Relaxed crystal structures

VRhAs (P4/nmm), relaxed in r2SCAN:
{"group": "P4/nmm", "origin": 1, "cell": {"a": 3.8, "c": 6.153}, "sites": [["Rh", "2a", 0, 0, 0], ["V", "2c", 0, 0.5, 0.3262], ["As", "2c", 0, 0.5, 0.7224]]}

VPdAs (P4/nmm), relaxed in r2SCAN:
{"group": "P4/nmm", "origin": 1, "cell": {"a": 3.809, "c": 6.45}, "sites": [["Pd", "2a", 0, 0, 0], ["V", "2c", 0, 0.5, 0.3424], ["As", "2c", 0, 0.5, 0.7192]]}

VRuAs (P4/nmm), relaxed in r2SCAN:
{"group": "P4/nmm", "origin": 1, "cell": {"a": 3.821, "c": 6.121}, "sites": [["Ru", "2a", 0, 0, 0], ["V", "2c", 0, 0.5, 0.3186], ["As", "2c", 0, 0.5, 0.7264]]}

Li3V4As4 (P4mm), relaxed in r2SCAN:
{"group": "P4mm", "cell": {"a": 5.42, "c": 6.657}, "sites": [["V", "4d", 0.2467, 0.2467, 0], ["As", "2c", 0.5, 0, 0.7584], ["As", "1a", 0, 0, 0.2529], ["As", "1b", 0.5, 0.5, 0.2364], ["Li", "2c", 0.5, 0, 0.3607], ["Li", "1a", 0, 0, 0.6504]]}

Li2VAs2 (P-3m1), relaxed in r2SCAN:
{"group": "P-3m1", "cell": {"a": 3.807, "c": 6.585}, "sites": [["V", "1a", 0, 0, 0], ["As", "2d", "1/3", "2/3", 0.2091], ["Li", "2d", "1/3", "2/3", 0.626]]}

NaVAs (P4/nmm), relaxed in r2SCAN:
{"group": "P4/nmm", "origin": 1, "cell": {"a": 3.953, "c": 7.412}, "sites": [["V", "2a", 0, 0, 0], ["Na", "2c", 0, 0.5, 0.3602], ["As", "2c", 0, 0.5, 0.7832]]}
